Relaxed crystal structures

Zn5Te3Se2 (I4/mmm), relaxed in r2SCAN+rVV10:
{"group": "I4/mmm", "cell": {"a": 4.05, "c": 30.454}, "sites": [["Zn", "2a", 0, 0, 0], ["Zn", "8g", 0, 0.5, 0.1609], ["Te", "2b", 0, 0, 0.5], ["Te", "4e", 0, 0, 0.1044], ["Se", "4e", 0, 0, 0.2904]]}

Zn5Te3Se2 (C2), relaxed in r2SCAN+rVV10:
{"group": "I2", "cell": {"a": 9.335, "b": 5.904, "c": 9.331, "beta": 89.97}, "sites": [["Te", "2a", 0, 0, 0], ["Te", "4c", 0.3029, 0.5009, 0.9038], ["Se", "4c", 0.1039, 0.5003, 0.3011], ["Zn", "4c", 0.2034, 0.251, 0.1132], ["Zn", "2b", 0.5, 0.7802, 0], ["Zn", "4c", 0.591, 0.2343, 0.2947]]}

Zn5Te3Se2 (P21), relaxed in r2SCAN+rVV10:
{"group": "P2_1", "cell": {"a": 7.21, "b": 6.86, "c": 11.01, "beta": 109.06}, "sites": [["Se", "2a", 0.9313, 0.3735, 0.7038], ["Se", "2a", 0.5291, 0.375, 0.9], ["Te", "2a", 0.1361, 0.3737, 0.0946], ["Te", "2a", 0.7367, 0.3736, 0.2961], ["Te", "2a", 0.3331, 0.3724, 0.5056], ["Zn", "2a", 0.9253, 0.0161, 0.701], ["Zn", "2a", 0.5281, 0.0157, 0.9098], ["Zn", "2a", 0.1521, 0.9899, 0.1091], ["Zn", "2a", 0.7414, 0.9901, 0.2877], ["Zn", "2a", 0.3196, 0.9908, 0.4914]]}

Zn5Te3Se2 (P-4m2), relaxed in r2SCAN+rVV10:
{"group": "P-4m2", "cell": {"a": 4.191, "c": 117.213}, "sites": [["Zn", "1a", 0, 0, 0], ["Te", "2g", 0, 0.5, 0.0133], ["Zn", "2f", 0.5, 0.5, 0.0267], ["Te", "2g", 0.5, 0, 0.04], ["Zn", "2e", 0, 0, 0.0533], ["Te", "2g", 0, 0.5, 0.0667], ["Zn", "2f", 0.5, 0.5, 0.08], ["Te", "2g", 0.5, 0, 0.0933], ["Zn", "2e", 0, 0, 0.1067], ["Te", "2g", 0, 0.5, 0.12], ["Zn", "2f", 0.5, 0.5, 0.1333], ["Te", "2g", 0.5, 0, 0.1467], ["Zn", "2e", 0, 0, 0.16], ["Te", "2g", 0, 0.5, 0.1733], ["Zn", "2f", 0.5, 0.5, 0.1867], ["Te", "2g", 0.5, 0, 0.2], ["Zn", "2e", 0, 0, 0.2133], ["Te", "2g", 0, 0.5, 0.2267], ["Zn", "2f", 0.5, 0.5, 0.24], ["Te", "2g", 0.5, 0, 0.2533], ["Zn", "2e", 0, 0, 0.2667], ["Te", "2g", 0, 0.5, 0.28], ["Zn", "2f", 0.5, 0.5, 0.2933], ["Te", "2g", 0.5, 0, 0.3066], ["Zn", "2e", 0, 0, 0.3199], ["Se", "2g", 0, 0.5, 0.3313], ["Zn", "2f", 0.5, 0.5, 0.3426], ["Se", "2g", 0.5, 0, 0.3538], ["Zn", "2e", 0, 0, 0.365], ["Se", "2g", 0, 0.5, 0.3763], ["Zn", "2f", 0.5, 0.5, 0.3875], ["Se", "2g", 0.5, 0, 0.3988], ["Zn", "2e", 0, 0, 0.41], ["Se", "2g", 0, 0.5, 0.4213], ["Zn", "2f", 0.5, 0.5, 0.4325], ["Se", "2g", 0.5, 0, 0.4438], ["Zn", "2e", 0, 0, 0.455], ["Se", "2g", 0, 0.5, 0.4663], ["Zn", "2f", 0.5, 0.5, 0.4775], ["Se", "2g", 0.5, 0, 0.4888], ["Zn", "1d", 0, 0, 0.5]]}

Zn5Te3Se2 (P1), relaxed in r2SCAN+rVV10:
{"group": "P1", "cell": {"a": 5.905, "b": 7.229, "c": 26.404, "alpha": 89.99, "beta": 90, "gamma": 65.89}, "sites": [["Se", "1a", 0, 0, 0], ["Se", "1a", 0.6996, 0.6026, 0.0489], ["Te", "1a", 0.401, 0.2002, 0.0979], ["Te", "1a", 0.101, 0.799, 0.1479], ["Se", "1a", 0.8018, 0.3983, 0.1966], ["Se", "1a", 0.5024, -0.0032, 0.2461], ["Te", "1a", 0.2031, 0.5955, 0.2956], ["Te", "1a", 0.9032, 0.1947, 0.3442], ["Se", "1a", 0.6045, 0.7935, 0.3942], ["Se", "1a", 0.3056, 0.3909, 0.4431], ["Te", "1a", 0.0034, -0.0066, 0.4924], ["Te", "1a", 0.7047, 0.5897, 0.541], ["Se", "1a", 0.4024, 0.1947, 0.5925], ["Te", "1a", 0.1029, 0.7926, 0.6439], ["Te", "1a", 0.8007, 0.3955, 0.6951], ["Te", "1a", 0.5013, -0.0029, 0.746], ["Se", "1a", 0.199, 0.5988, 0.797], ["Te", "1a", 0.8981, 0.2019, 0.8483], ["Te", "1a", 0.5997, 0.7999, 0.8993], ["Te", "1a", 0.2985, 0.4043, 0.9511], ["Zn", "1a", 0.3055, 0.8908, 0.0693], ["Zn", "1a", -0.0209, 0.4999, 0.1227], ["Zn", "1a", 0.6975, 0.1084, 0.1768], ["Zn", "1a", 0.4276, 0.6971, 0.2216], ["Zn", "1a", 0.1088, 0.287, 0.2657], ["Zn", "1a", 0.7803, 0.8949, 0.32], ["Zn", "1a", 0.5015, 0.5033, 0.3742], ["Zn", "1a", 0.228, 0.0929, 0.4182], ["Zn", "1a", 0.9146, 0.6815, 0.4631], ["Zn", "1a", 0.5796, 0.2922, 0.5177], ["Zn", "1a", 0.3099, 0.9049, 0.5695], ["Zn", "1a", 0.016, 0.48, 0.6168], ["Zn", "1a", 0.6869, 0.0973, 0.6657], ["Zn", "1a", 0.3871, 0.6943, 0.724], ["Zn", "1a", 0.104, 0.31, 0.7731], ["Zn", "1a", 0.8166, 0.8876, 0.8213], ["Zn", "1a", 0.4791, 0.5045, 0.8703], ["Zn", "1a", 0.1878, 0.0991, 0.9277], ["Zn", "1a", 0.8938, 0.7113, 0.979], ["Zn", "1a", 0.6279, 0.3024, 0.0243]]}

Zn5Te3Se2 (P2221), relaxed in r2SCAN+rVV10:
{"group": "P222_1", "cell": {"a": 58.914, "b": 5.911, "c": 5.91}, "sites": [["Se", "2a", 0.0246, 0, 0], ["Te", "2b", 0.0246, 0.5, 0.5], ["Se", "2b", 0.0738, 0.5, 0], ["Te", "2a", 0.0738, 0, 0.5], ["Se", "2b", 0.123, 0.5, 0.5], ["Te", "2a", 0.123, 0, 0], ["Se", "2a", 0.1722, 0, 0.5], ["Te", "2b", 0.1722, 0.5, 0], ["Se", "2a", 0.2214, 0, 0], ["Te", "2b", 0.2214, 0.5, 0.5], ["Se", "2b", 0.2706, 0.5, 0], ["Te", "2a", 0.2706, 0, 0.5], ["Se", "2b", 0.32, 0.5, 0.5], ["Te", "2a", 0.3195, 0, 0], ["Se", "2a", 0.3692, 0, 0.5], ["Te", "2b", 0.3688, 0.5, 0], ["Te", "2a", 0.4206, 0, 0], ["Te", "2b", 0.4199, 0.5, 0.5], ["Te", "2a", 0.473, 0, 0.5], ["Te", "2b", 0.4738, 0.5, 0], ["Zn", "2c", 0, 0.2262, 0.25], ["Zn", "4e", 0.0492, 0.25, 0.7739], ["Zn", "4e", 0.0984, 0.2738, 0.25], ["Zn", "4e", 0.1476, 0.2499, 0.7262], ["Zn", "4e", 0.1968, 0.2264, 0.2501], ["Zn", "4e", 0.246, 0.2496, 0.7741], ["Zn", "4e", 0.2952, 0.2752, 0.2511], ["Zn", "4e", 0.3444, 0.2468, 0.7277], ["Zn", "4e", 0.3937, 0.2366, 0.2575], ["Zn", "4e", 0.4468, 0.2553, 0.7513], ["Zn", "2d", 0.5, 0.2456, 0.25]]}

Zn5Te3Se2 (C2), relaxed in r2SCAN+rVV10:
{"group": "C2", "cell": {"a": 13.204, "b": 5.9, "c": 13.207, "beta": 90}, "sites": [["Se", "4c", 0.649, 0.7504, 0.05], ["Te", "4c", 0.45, 0.2482, 0.1473], ["Te", "4c", 0.2492, 0.7485, 0.2448], ["Se", "4c", 0.0488, 0.25, 0.3491], ["Te", "4c", 0.8507, 0.7474, 0.4517], ["Zn", "2a", 0, 0.0238, 0], ["Zn", "4c", 0.7944, 0.5031, 0.0881], ["Zn", "4c", 0.5994, 0.976, 0.1995], ["Zn", "4c", 0.4062, 0.5071, 0.3018], ["Zn", "4c", 0.1925, 0.0099, 0.3945], ["Zn", "2b", 0, 0.4751, 0.5]]}
